Relaxed crystal structures

Mn3Pt (I4/mmm), relaxed in r2SCAN:
{"group": "I4/mmm", "cell": {"a": 3.914, "c": 7.632}, "sites": [["Pt", "2a", 0, 0, 0], ["Mn", "2b", 0, 0, 0.5], ["Mn", "4d", 0, 0.5, 0.25]]}

MnAs2 (Pnnm), relaxed in PBE:
{"group": "Pnnm", "cell": {"a": 5.405, "b": 6.125, "c": 2.897}, "sites": [["Mn", "2a", 0, 0, 0], ["As", "4g", 0.1818, 0.364, 0]]}

MnPtAs4 (P2/m), relaxed in r2SCAN:
{"group": "P2/m", "cell": {"a": 4.955, "b": 3.721, "c": 6.088, "beta": 90.52}, "sites": [["Mn", "1a", 0, 0, 0], ["Pt", "1h", 0.5, 0.5, 0.5], ["As", "2m", 0.1937, 0, 0.3773], ["As", "2n", 0.695, 0.5, 0.1237]]}

Mn3As2 (Amm2), relaxed in r2SCAN:
{"group": "Amm2", "cell": {"a": 5.912, "b": 3.815, "c": 7.723}, "sites": [["Mn", "2a", 0, 0, 0], ["Mn", "4c", 0.2805, 0, 0.3101], ["As", "2a", 0, 0, 0.6972], ["As", "2b", 0.5, 0, 0.9955]]}
